Relaxed structures from a DFT study of a vacancy of Zr in free-standing monolayer ZrNCl (β)

They can include metastable forms and reference structures, such as a clean host or a free molecule. Learned potentials proposed many of the starting structures, and made any amorphous part.

A slab (Cl54N54Zr53, charge -2), relaxed in r2SCAN+rVV10:
161
Lattice="16.2167 9.3627 0 -16.2167 9.3627 0 0 0 22" pbc="T T F"
Cl -14.282 8.313 7.681
Cl -10.724 8.305 7.844
Cl -0.052 14.481 7.829
Cl 3.649 14.512 7.827
Cl -1.902 17.601 7.843
Cl 3.636 2.121 7.887
Cl -0.006 2.167 7.876
Cl -5.381 5.176 7.925
Cl -1.82 5.243 7.907
Cl 5.428 5.225 7.906
Cl 1.814 5.288 7.877
Cl -7.167 8.313 7.904
Cl -3.603 8.337 7.924
Cl 7.227 8.317 7.925
Cl -0.014 8.375 7.903
Cl 3.613 8.357 7.903
Cl 5.426 11.425 7.897
Cl 9.041 11.407 7.929
Cl -8.978 11.452 7.904
Cl -5.384 11.467 7.935
Cl -1.823 11.461 7.943
Cl 1.776 11.452 7.894
Cl 7.264 14.526 7.883
Cl -7.17 14.56 7.938
Cl 10.823 8.276 7.962
Cl 12.624 11.393 7.972
Cl -3.481 14.614 8.059
Zr 0.092 16.796 9.374
Zr -12.568 7.274 9.624
Zr 1.812 1.077 9.724
Zr 0 4.196 9.709
Zr 3.587 4.178 9.719
Zr 7.193 4.152 9.742
Zr -8.983 7.264 9.703
Zr -5.39 7.263 9.742
Zr -1.804 7.293 9.739
Zr 1.802 7.307 9.72
Zr 5.406 7.287 9.734
Zr -10.816 10.391 9.703
Zr -7.21 10.392 9.738
Zr -0.01 10.413 9.737
Zr 3.606 10.419 9.72
Zr 7.229 10.391 9.74
Zr 5.429 13.511 9.689
Zr 9.044 13.496 9.737
Zr 1.799 13.553 9.657
Zr -1.746 1.019 9.832
Zr -3.565 4.134 9.763
Zr 9.018 7.271 9.76
Zr -3.608 10.404 9.755
Zr 10.847 10.366 9.778
Zr -5.41 13.519 9.786
Zr -1.774 13.52 9.824
N -16.156 9.329 9.95
Zr -3.559 16.64 9.855
N 1.817 15.646 10.002
N 1.787 3.207 10.121
N -12.581 9.314 10.077
N 3.591 12.505 10.136
N 5.448 15.575 10.111
N -1.766 3.142 10.176
N 5.401 3.117 10.164
N -7.188 6.219 10.173
N -3.594 6.235 10.193
N 7.203 6.235 10.189
N 0.002 6.306 10.163
N 3.604 6.269 10.168
N -9 9.346 10.153
N 9.024 9.346 10.208
N 12.615 9.275 10.221
N -5.405 9.354 10.19
N -1.803 9.382 10.196
N 1.798 9.397 10.17
N 5.409 9.374 10.178
N -7.213 12.474 10.197
N -3.6 12.484 10.225
N -0.012 12.499 10.194
N 7.227 12.468 10.168
N 10.832 12.453 10.203
N -5.402 15.595 10.232
N -1.517 15.685 10.377
N -0.441 16.074 11.375
N 1.995 1.172 11.775
N 1.791 13.578 11.825
N 3.579 16.57 11.772
N 7.187 4.148 11.906
N -3.594 4.159 11.924
N 0.004 4.228 11.869
N 3.613 4.187 11.887
N -9.013 7.262 11.869
N -5.41 7.268 11.908
N -1.809 7.302 11.906
N 1.812 7.32 11.887
N 5.404 7.297 11.9
N 8.987 7.268 11.926
N -10.816 10.382 11.861
N -7.223 10.383 11.901
N -3.618 10.384 11.924
N -0.002 10.433 11.907
N 3.606 10.434 11.882
N 7.217 10.399 11.905
N 10.828 10.379 11.939
N 14.278 10.478 11.888
N -5.432 13.499 11.943
N 5.409 13.51 11.855
N 9.022 13.506 11.901
N -1.85 13.504 11.975
N -3.625 16.56 11.976
Zr 1.682 15.651 12.14
Zr 1.786 3.093 12.342
Zr -7.216 6.224 12.343
Zr 0.008 6.244 12.344
Zr 3.593 6.244 12.344
Zr -12.69 9.347 12.273
Zr -9.045 9.34 12.325
Zr 1.806 9.383 12.34
Zr 5.404 9.377 12.345
Zr -10.854 12.455 12.329
Zr 3.596 12.526 12.307
Zr 7.213 12.483 12.339
Zr 5.365 15.601 12.289
Zr -1.751 3.08 12.385
Zr -3.592 6.224 12.364
Zr 7.181 6.231 12.359
Zr 10.766 6.223 12.401
Zr -5.425 9.338 12.359
Zr -1.799 9.361 12.365
Zr 9.025 9.357 12.378
Zr 12.695 9.372 12.427
Zr -3.637 12.446 12.397
Zr -7.245 12.458 12.364
Zr -0.001 12.513 12.358
Zr 10.845 12.462 12.367
Zr -1.94 15.562 12.658
Cl 1.634 17.594 13.828
Cl -10.856 8.277 14.111
Cl 1.806 11.504 14.142
Cl 5.395 11.465 14.148
Cl 3.577 14.572 14.084
Cl 7.187 14.553 14.141
Cl 0.035 2.271 14.156
Cl -5.421 5.202 14.177
Cl 5.398 5.21 14.167
Cl 8.96 5.175 14.193
Cl -1.805 5.265 14.178
Cl 1.827 5.282 14.161
Cl -7.235 8.298 14.163
Cl -3.616 8.323 14.182
Cl 7.185 8.328 14.177
Cl 10.752 8.285 14.213
Cl 0.012 8.362 14.168
Cl 3.605 8.368 14.161
Cl -12.588 11.434 14.165
Cl -9.033 11.413 14.16
Cl -5.444 11.395 14.193
Cl -1.799 11.429 14.199
Cl 8.994 11.442 14.179
Cl 12.588 11.453 14.23
Cl 0.038 14.598 14.184
Cl -3.73 14.441 14.319
Cl -1.911 17.57 14.257

A slab (Cl54N54Zr53, charge -2, net moment 2 μB), relaxed in r2SCAN+rVV10:
161
Lattice="16.2167 9.3627 0 -16.2167 9.3627 0 0 0 22" pbc="T T F"
Cl -3.623 2.092 7.865
Cl -0.009 2.08 7.871
Cl 3.616 2.098 7.884
Cl -8.97 5.179 7.865
Cl -5.394 5.197 7.88
Cl -1.812 5.207 7.876
Cl 1.794 5.241 7.858
Cl 5.398 5.209 7.875
Cl 8.985 5.194 7.871
Cl -14.416 8.323 7.884
Cl -10.763 8.305 7.852
Cl -7.188 8.316 7.874
Cl -3.603 8.328 7.875
Cl -0.006 8.348 7.87
Cl 3.605 8.335 7.874
Cl 7.203 8.319 7.876
Cl 10.803 8.329 7.877
Cl 14.411 8.332 7.872
Cl -9.008 11.44 7.874
Cl -5.416 11.437 7.874
Cl -1.813 11.447 7.875
Cl 1.805 11.445 7.874
Cl 5.421 11.431 7.873
Cl 9.019 11.435 7.88
Cl -0.01 14.546 7.884
Cl 3.642 14.533 7.852
Cl -3.641 14.553 7.859
Zr -1.795 1.037 9.66
Zr -7.193 4.153 9.701
Zr -3.599 4.159 9.71
Zr -0.008 4.178 9.69
Zr 3.588 4.17 9.701
Zr 7.187 4.151 9.7
Zr -12.586 7.267 9.675
Zr -8.993 7.272 9.69
Zr -5.397 7.281 9.7
Zr -1.801 7.3 9.696
Zr 1.798 7.3 9.692
Zr 5.396 7.282 9.7
Zr 8.995 7.273 9.697
Zr 12.595 7.281 9.692
Zr -14.362 10.424 9.746
Zr -10.812 10.387 9.701
Zr -7.213 10.398 9.699
Zr -3.608 10.412 9.7
Zr -0.002 10.427 9.7
Zr 3.606 10.411 9.699
Zr 7.213 10.396 9.7
Zr 10.815 10.4 9.711
Zr -5.422 13.519 9.693
Zr -1.817 13.535 9.702
Zr 1.815 13.534 9.701
Zr 5.423 13.515 9.69
Zr 0.009 16.591 9.748
N -16.199 9.354 10.04
N -1.814 3.108 10.143
N 5.393 3.118 10.145
N 1.776 3.188 10.117
N -10.764 6.215 10.124
N -7.187 6.23 10.144
N -3.597 6.247 10.145
N 7.191 6.235 10.144
N 10.782 6.228 10.133
N -0.002 6.275 10.132
N 3.594 6.255 10.143
N -12.565 9.322 10.111
N -9 9.352 10.141
N -5.404 9.363 10.146
N -1.804 9.381 10.144
N 1.8 9.382 10.142
N 5.406 9.362 10.146
N 9.008 9.354 10.146
N 12.618 9.381 10.145
N -7.224 12.477 10.142
N -3.62 12.487 10.143
N -0.004 12.497 10.145
N 3.618 12.482 10.141
N 7.227 12.472 10.144
N -1.872 15.594 10.119
N 1.86 15.585 10.112
N -5.396 3.115 10.155
N -1.886 1.087 11.797
N 1.949 1.125 11.786
N -0.02 4.21 11.838
N -12.563 7.254 11.826
N 12.561 7.276 11.841
N 0 16.478 11.787
N -7.194 4.154 11.869
N -3.598 4.172 11.873
N 3.598 4.171 11.867
N 7.194 4.155 11.866
N -8.987 7.275 11.857
N -5.4 7.285 11.867
N -1.806 7.303 11.861
N 1.8 7.303 11.859
N 5.397 7.282 11.867
N 8.989 7.275 11.862
N -10.8 10.397 11.868
N -7.207 10.4 11.866
N -3.608 10.411 11.867
N -0.002 10.418 11.866
N 3.606 10.405 11.866
N 7.207 10.397 11.868
N 10.804 10.392 11.874
N -5.424 13.516 11.859
N -1.813 13.524 11.868
N 1.812 13.518 11.868
N 5.423 13.508 11.857
Zr -5.387 3.11 12.325
Zr -1.758 3.128 12.34
Zr 1.775 3.077 12.319
Zr 5.378 3.104 12.312
Zr -10.808 6.24 12.304
Zr -7.2 6.237 12.316
Zr -3.596 6.244 12.318
Zr 3.589 6.235 12.317
Zr 7.192 6.233 12.315
Zr 10.798 6.235 12.311
Zr 0 6.257 12.31
Zr 12.629 9.32 12.344
Zr -12.657 9.351 12.322
Zr -9.02 9.355 12.317
Zr -5.406 9.367 12.317
Zr -1.801 9.38 12.315
Zr 1.799 9.378 12.314
Zr 5.402 9.362 12.317
Zr 9.011 9.355 12.319
Zr -7.222 12.479 12.314
Zr -3.605 12.5 12.318
Zr 0.001 12.517 12.312
Zr 3.605 12.497 12.316
Zr 7.215 12.48 12.316
Zr -1.776 15.651 12.321
Zr 1.79 15.65 12.323
Cl -3.619 2.09 14.144
Cl 3.619 2.094 14.148
Cl -0.037 2.185 14.068
Cl -8.988 5.19 14.131
Cl -5.402 5.206 14.138
Cl 1.793 5.244 14.129
Cl 5.4 5.208 14.136
Cl 8.99 5.194 14.133
Cl -1.811 5.253 14.137
Cl -14.265 8.238 14.098
Cl -10.753 8.3 14.128
Cl -7.193 8.319 14.135
Cl -3.605 8.335 14.135
Cl -0.003 8.343 14.132
Cl 3.601 8.33 14.134
Cl 7.195 8.318 14.136
Cl 10.761 8.305 14.139
Cl 14.301 8.299 14.074
Cl -9.003 11.442 14.136
Cl -5.414 11.442 14.135
Cl -1.809 11.445 14.136
Cl 1.806 11.439 14.136
Cl 5.415 11.433 14.135
Cl 9.007 11.439 14.139
Cl -3.645 14.55 14.13
Cl -0.004 14.544 14.148
Cl 3.651 14.526 14.128

A slab (Cl54N54Zr53, charge -2), relaxed in HSE06:
161
Lattice="16.2183 9.3637 0 -16.2183 9.3637 0 0 0 22" pbc="T T F"
Cl -14.288 8.301 7.696
Cl -0.05 14.481 7.847
Cl 3.65 14.512 7.844
Cl 3.633 2.121 7.907
Cl -0.004 2.179 7.892
Cl -5.381 5.177 7.94
Cl -1.82 5.247 7.924
Cl 5.427 5.225 7.922
Cl 1.815 5.293 7.894
Cl -10.726 8.306 7.86
Cl -7.168 8.315 7.919
Cl -3.603 8.339 7.939
Cl 7.228 8.319 7.94
Cl -0.013 8.379 7.919
Cl 3.613 8.36 7.919
Cl 5.427 11.427 7.912
Cl 9.043 11.409 7.944
Cl -8.981 11.454 7.92
Cl -5.385 11.469 7.95
Cl 1.775 11.455 7.91
Cl 7.266 14.527 7.897
Cl -1.901 17.587 7.856
Cl 10.823 8.278 7.977
Cl 12.627 11.393 7.991
Cl -1.824 11.463 7.959
Cl -7.171 14.562 7.953
Cl -3.476 14.617 8.079
Zr 0.088 16.805 9.392
Zr -12.57 7.275 9.641
Zr 1.812 1.08 9.744
Zr 0.001 4.199 9.725
Zr 3.586 4.179 9.735
Zr -8.984 7.265 9.716
Zr 1.802 7.309 9.734
Zr 5.406 7.289 9.747
Zr -10.819 10.392 9.717
Zr 3.607 10.421 9.733
Zr 5.43 13.513 9.701
Zr 9.046 13.498 9.75
Zr 1.8 13.556 9.67
Zr -3.565 4.137 9.777
Zr 7.193 4.153 9.756
Zr -5.39 7.265 9.755
Zr -1.803 7.296 9.752
Zr 9.019 7.272 9.772
Zr -7.211 10.394 9.751
Zr -3.608 10.406 9.768
Zr -0.009 10.415 9.751
Zr 7.231 10.393 9.752
Zr 10.849 10.368 9.791
Zr -5.411 13.52 9.799
Zr -1.772 13.519 9.836
Zr -1.749 1.026 9.851
N -16.161 9.336 9.95
Zr -3.561 16.644 9.869
N 1.819 15.649 10.012
N 1.787 3.21 10.131
N -12.584 9.314 10.085
N 3.592 12.506 10.141
N 5.45 15.576 10.117
N -1.766 3.148 10.185
N 5.4 3.117 10.17
N -7.188 6.22 10.178
N -3.595 6.238 10.2
N 7.203 6.235 10.194
N 0.002 6.31 10.169
N 3.605 6.271 10.175
N -9.002 9.348 10.159
N 9.025 9.347 10.213
N 12.616 9.274 10.228
N -5.406 9.357 10.195
N -1.803 9.385 10.201
N 1.799 9.399 10.176
N 5.41 9.376 10.183
N -7.215 12.476 10.202
N -3.602 12.484 10.229
N -0.012 12.501 10.2
N 7.23 12.47 10.173
N 10.835 12.455 10.209
N -5.404 15.597 10.236
N -1.512 15.682 10.388
N -0.442 16.063 11.372
N 2.01 1.181 11.78
N 1.793 13.579 11.823
N 3.584 16.571 11.771
N -1.959 1.13 11.889
N 7.188 4.149 11.902
N -3.597 4.164 11.923
N 0.005 4.234 11.869
N 3.616 4.19 11.886
N -9.012 7.264 11.866
N -5.411 7.272 11.904
N -1.809 7.305 11.903
N 1.814 7.322 11.884
N 5.405 7.299 11.897
N 8.987 7.269 11.921
N -10.815 10.384 11.859
N -7.224 10.385 11.897
N -3.618 10.386 11.921
N -0.001 10.434 11.904
N 3.607 10.436 11.879
N 7.217 10.401 11.901
N 10.826 10.382 11.936
N -5.433 13.501 11.938
N 5.411 13.511 11.85
N 9.023 13.509 11.897
N -1.85 13.5 11.971
N -3.628 16.56 11.972
Zr 1.689 15.645 12.132
Zr 1.791 3.099 12.335
Zr -7.216 6.225 12.332
Zr 0.009 6.247 12.334
Zr 3.595 6.248 12.334
Zr 7.182 6.232 12.347
Zr -9.044 9.341 12.314
Zr -5.425 9.34 12.348
Zr -12.687 9.35 12.267
Zr 1.807 9.385 12.329
Zr 5.405 9.379 12.334
Zr -10.854 12.457 12.319
Zr 0 12.514 12.348
Zr 3.6 12.528 12.296
Zr 7.215 12.484 12.327
Zr 5.367 15.602 12.278
Zr -5.373 3.102 12.357
Zr -1.756 3.089 12.378
Zr -3.593 6.229 12.354
Zr 10.766 6.224 12.389
Zr -1.799 9.364 12.355
Zr 9.025 9.358 12.367
Zr 12.69 9.378 12.419
Zr -3.637 12.447 12.385
Zr -7.246 12.46 12.353
Zr -1.941 15.561 12.643
Cl 1.66 17.579 13.83
Cl -10.85 8.277 14.099
Cl -7.234 8.301 14.149
Cl 3.607 8.373 14.148
Cl -9.03 11.416 14.147
Cl 1.806 11.508 14.128
Cl 5.398 11.466 14.134
Cl 3.588 14.565 14.075
Cl 7.191 14.554 14.127
Cl 0.034 2.296 14.152
Cl -5.424 5.206 14.164
Cl 5.402 5.216 14.155
Cl 8.963 5.177 14.178
Cl -1.809 5.273 14.167
Cl 1.831 5.292 14.15
Cl -3.618 8.326 14.169
Cl 7.186 8.33 14.163
Cl 10.747 8.285 14.199
Cl 0.013 8.366 14.155
Cl -12.58 11.442 14.16
Cl -5.444 11.397 14.179
Cl -1.798 11.428 14.186
Cl 8.993 11.443 14.165
Cl 12.579 11.459 14.224
Cl 0.034 14.601 14.173
Cl -3.727 14.439 14.304
Cl -1.929 17.559 14.251

A slab (Cl54N54Zr53, charge -2, net moment 2 μB), relaxed in HSE06:
161
Lattice="16.2183 9.3637 0 -16.2183 9.3637 0 0 0 22" pbc="T T F"
Cl -3.623 2.092 7.879
Cl -0.018 2.079 7.885
Cl 3.617 2.1 7.898
Cl -8.967 5.177 7.88
Cl -5.393 5.194 7.896
Cl -1.814 5.208 7.892
Cl 1.793 5.246 7.87
Cl 5.398 5.21 7.887
Cl 8.982 5.193 7.882
Cl -14.418 8.326 7.901
Cl -10.76 8.304 7.865
Cl -7.187 8.314 7.887
Cl -3.604 8.328 7.889
Cl 3.606 8.337 7.886
Cl 7.204 8.321 7.888
Cl 10.802 8.33 7.892
Cl 14.41 8.341 7.885
Cl -0.007 8.351 7.882
Cl -9.009 11.44 7.886
Cl -5.417 11.436 7.886
Cl -1.814 11.447 7.888
Cl 1.807 11.445 7.886
Cl 5.424 11.431 7.887
Cl 9.022 11.436 7.895
Cl -0.01 14.544 7.898
Cl 3.646 14.531 7.865
Cl -3.646 14.551 7.87
Zr -1.802 1.041 9.663
Zr -7.192 4.152 9.715
Zr -3.599 4.16 9.725
Zr -0.009 4.181 9.702
Zr 3.587 4.172 9.711
Zr 7.186 4.151 9.71
Zr -12.585 7.266 9.689
Zr -8.992 7.271 9.701
Zr -5.397 7.281 9.712
Zr -1.802 7.302 9.708
Zr 1.797 7.302 9.702
Zr 5.396 7.282 9.71
Zr 8.994 7.273 9.707
Zr 12.593 7.281 9.702
Zr -10.81 10.387 9.712
Zr -7.214 10.397 9.709
Zr -3.609 10.413 9.71
Zr -0.002 10.428 9.71
Zr 3.607 10.412 9.709
Zr 7.214 10.397 9.712
Zr 10.816 10.4 9.724
Zr -5.425 13.519 9.701
Zr -1.82 13.535 9.711
Zr 1.817 13.532 9.712
Zr 5.425 13.516 9.701
Zr -14.355 10.428 9.76
Zr 0.01 16.583 9.76
N -16.203 9.356 10.038
N 5.393 3.118 10.147
N 1.773 3.191 10.117
N -10.763 6.214 10.127
N -7.187 6.229 10.148
N 7.19 6.235 10.146
N 10.779 6.226 10.133
N -0.002 6.279 10.134
N 3.594 6.257 10.144
N -12.562 9.322 10.113
N -8.999 9.351 10.144
N -5.405 9.363 10.149
N -1.805 9.383 10.147
N 1.8 9.384 10.144
N 5.407 9.363 10.149
N 9.008 9.354 10.15
N -7.227 12.476 10.144
N -3.622 12.487 10.144
N -0.004 12.498 10.147
N 3.62 12.481 10.144
N 7.23 12.473 10.148
N -1.876 15.596 10.116
N 1.863 15.583 10.114
N -5.394 3.114 10.162
N -1.818 3.106 10.151
N -3.597 6.249 10.15
N 12.62 9.385 10.151
N -1.902 1.098 11.801
N 1.972 1.137 11.782
N -0.023 4.217 11.832
N -12.561 7.253 11.82
N 12.556 7.276 11.831
N 0.001 16.453 11.782
N -7.195 4.154 11.866
N -3.6 4.178 11.872
N 3.6 4.175 11.859
N 7.194 4.156 11.859
N -8.986 7.276 11.851
N -5.401 7.287 11.862
N -1.806 7.307 11.856
N 1.802 7.306 11.851
N 5.397 7.283 11.86
N 8.988 7.274 11.854
N -10.796 10.4 11.862
N -7.207 10.401 11.859
N -3.608 10.412 11.86
N -0.002 10.419 11.859
N 3.607 10.405 11.859
N 7.207 10.398 11.862
N 10.8 10.393 11.871
N -5.426 13.515 11.851
N -1.815 13.523 11.859
N 1.814 13.514 11.861
N 5.425 13.508 11.851
Zr -5.389 3.111 12.316
Zr -1.761 3.144 12.335
Zr 1.78 3.081 12.304
Zr 5.378 3.105 12.298
Zr -10.808 6.24 12.29
Zr -7.201 6.238 12.304
Zr -3.597 6.25 12.306
Zr 3.589 6.237 12.302
Zr 7.192 6.232 12.301
Zr 10.797 6.233 12.294
Zr 0.001 6.261 12.295
Zr 12.617 9.316 12.335
Zr -12.651 9.354 12.31
Zr -9.018 9.355 12.303
Zr -5.407 9.368 12.303
Zr -1.801 9.383 12.301
Zr 1.8 9.38 12.3
Zr 5.402 9.362 12.303
Zr 9.008 9.354 12.305
Zr -7.223 12.479 12.299
Zr -3.607 12.501 12.302
Zr 0.001 12.517 12.298
Zr 3.607 12.496 12.303
Zr 7.216 12.481 12.303
Zr -1.777 15.646 12.304
Zr 1.792 15.644 12.311
Cl -3.628 2.096 14.134
Cl 3.628 2.102 14.135
Cl -0.04 2.208 14.055
Cl -8.989 5.19 14.115
Cl -5.405 5.209 14.125
Cl 5.403 5.21 14.118
Cl 8.991 5.194 14.115
Cl -1.813 5.261 14.123
Cl 1.797 5.251 14.111
Cl -14.243 8.225 14.091
Cl -10.748 8.302 14.112
Cl -7.192 8.321 14.119
Cl -3.606 8.338 14.12
Cl -0.002 8.345 14.115
Cl 3.602 8.331 14.117
Cl 7.195 8.318 14.119
Cl 10.756 8.303 14.122
Cl 14.284 8.291 14.058
Cl -9.001 11.445 14.119
Cl -5.414 11.443 14.117
Cl -1.811 11.444 14.118
Cl 1.807 11.437 14.119
Cl 5.416 11.432 14.119
Cl 9.004 11.44 14.124
Cl -3.649 14.547 14.11
Cl -0.006 14.535 14.135
Cl 3.655 14.521 14.112

A slab (Cl54N54Zr53, charge +2), relaxed in HSE06:
161
Lattice="16.2183 9.3637 0 -16.2183 9.3637 0 0 0 22" pbc="T T F"
Cl 12.408 11.557 7.753
Cl 3.661 2.137 8.002
Cl 1.771 5.238 8.001
Cl 5.411 5.227 8.025
Cl 8.99 5.209 8.028
Cl -10.767 8.291 8.001
Cl -7.184 8.295 8.039
Cl -3.606 8.298 8.043
Cl -0.021 8.329 8.028
Cl 3.612 8.335 8.028
Cl 7.224 8.328 8.043
Cl -8.991 11.436 8.022
Cl -5.418 11.423 8.028
Cl -1.827 11.42 8.025
Cl 1.814 11.423 8.022
Cl 5.438 11.428 8.039
Cl -0.025 14.479 8.001
Cl 3.65 14.534 8.001
Cl 7.259 14.53 8.04
Cl -3.656 14.566 8
Cl 0.025 1.949 8.097
Cl -1.834 5.091 8.078
Cl -5.39 5.184 8.071
Cl 10.888 8.398 8.078
Cl 9.029 11.43 8.071
Cl -1.679 17.722 8.096
Cl 1.573 17.813 8.259
Zr 14.018 10.629 9.237
Zr 0.011 4.208 9.811
Zr 3.638 4.225 9.811
Zr -8.988 7.265 9.824
Zr -5.42 7.299 9.845
Zr -1.804 7.323 9.836
Zr 1.806 7.314 9.808
Zr 5.404 7.293 9.83
Zr 8.97 7.256 9.836
Zr -10.736 10.399 9.815
Zr -7.203 10.395 9.828
Zr -3.619 10.392 9.83
Zr -0.002 10.407 9.825
Zr 3.61 10.395 9.828
Zr 7.183 10.399 9.845
Zr -14.162 10.523 9.823
Zr -9.019 13.517 9.825
Zr -5.436 13.498 9.807
Zr -1.845 13.455 9.811
Zr 1.84 13.453 9.814
Zr 5.427 13.506 9.824
Zr 0.02 16.357 9.82
Zr -3.643 16.605 9.811
Zr 3.664 16.606 9.798
Zr -3.652 4.232 9.899
Zr 10.722 10.401 9.899
Zr 9.002 13.524 9.852
N 1.801 3.233 10.214
N -12.512 9.343 10.198
N -1.905 15.541 10.213
N 1.866 15.518 10.197
N -1.887 2.932 10.333
N 5.404 3.124 10.266
N -7.192 6.219 10.301
N 7.192 6.235 10.285
N 10.787 6.226 10.253
N -3.609 6.268 10.302
N -0.004 6.264 10.253
N 3.599 6.274 10.271
N -8.98 9.339 10.277
N 8.981 9.346 10.302
N -5.409 9.358 10.292
N -1.809 9.373 10.285
N 1.8 9.377 10.274
N 5.405 9.36 10.292
N 12.731 9.523 10.333
N -7.226 12.472 10.274
N -3.639 12.465 10.271
N -0.008 12.476 10.266
N 3.636 12.462 10.277
N 7.231 12.473 10.301
N 10.84 12.463 10.315
N 5.446 15.577 10.258
N -0.321 0.183 11.069
N 15.146 9.98 11.748
N 1.969 1.143 11.802
N -0.011 16.443 11.8
N -0.047 4.22 11.916
N 12.535 7.286 11.915
N 3.632 16.624 11.898
N -3.588 4.212 12.015
N 3.607 4.18 11.961
N -8.996 7.267 11.978
N -5.414 7.292 12.004
N -1.799 7.305 11.985
N 1.799 7.304 11.964
N 5.398 7.28 11.987
N 8.988 7.261 11.984
N -10.788 10.398 11.968
N -7.21 10.399 11.986
N -3.611 10.404 11.987
N -0.003 10.41 11.979
N 3.602 10.399 11.986
N 7.192 10.398 12.004
N 10.772 10.356 12.015
N -9.022 13.516 11.979
N -5.431 13.508 11.963
N -1.821 13.505 11.961
N 1.814 13.499 11.968
N 5.422 13.512 11.978
N 9.037 13.504 12.005
Zr 1.816 3.109 12.394
Zr 3.597 6.247 12.436
Zr 7.178 6.218 12.445
Zr 0.019 6.307 12.419
Zr -12.63 9.347 12.405
Zr -9.015 9.351 12.444
Zr -1.801 9.393 12.445
Zr 1.801 9.384 12.437
Zr -10.826 12.467 12.423
Zr -7.231 12.467 12.437
Zr -3.617 12.48 12.436
Zr 0.003 12.497 12.423
Zr 3.607 12.486 12.444
Zr -5.458 15.549 12.419
Zr -1.789 15.592 12.393
Zr 1.803 15.62 12.404
Zr 5.409 15.598 12.423
Zr -1.75 3.305 12.49
Zr -7.214 6.243 12.457
Zr -3.614 6.307 12.465
Zr 12.476 9.218 12.489
Zr 8.944 9.331 12.465
Zr -5.417 9.378 12.454
Zr 5.383 9.357 12.454
Zr 7.2 12.48 12.457
Zr 10.801 12.485 12.464
Cl -0.078 2.132 14.029
Cl 14.329 8.357 14.027
Cl 12.8 11.331 14.074
Cl 1.909 17.619 14.099
Cl 3.573 2.082 14.194
Cl -5.377 5.172 14.247
Cl -1.788 5.236 14.241
Cl 1.765 5.206 14.189
Cl 5.388 5.193 14.222
Cl -10.8 8.303 14.197
Cl -7.207 8.315 14.237
Cl -3.6 8.334 14.244
Cl 0.001 8.331 14.225
Cl 3.589 8.316 14.228
Cl 7.196 8.306 14.244
Cl 10.785 8.285 14.241
Cl -9.019 11.439 14.224
Cl 1.797 11.446 14.224
Cl 5.409 11.439 14.237
Cl 9.047 11.425 14.247
Cl -5.413 11.453 14.228
Cl -1.809 11.457 14.222
Cl -7.219 14.552 14.224
Cl -3.631 14.587 14.188
Cl -0.022 14.585 14.192
Cl 3.622 14.556 14.197
Cl 7.225 14.55 14.227
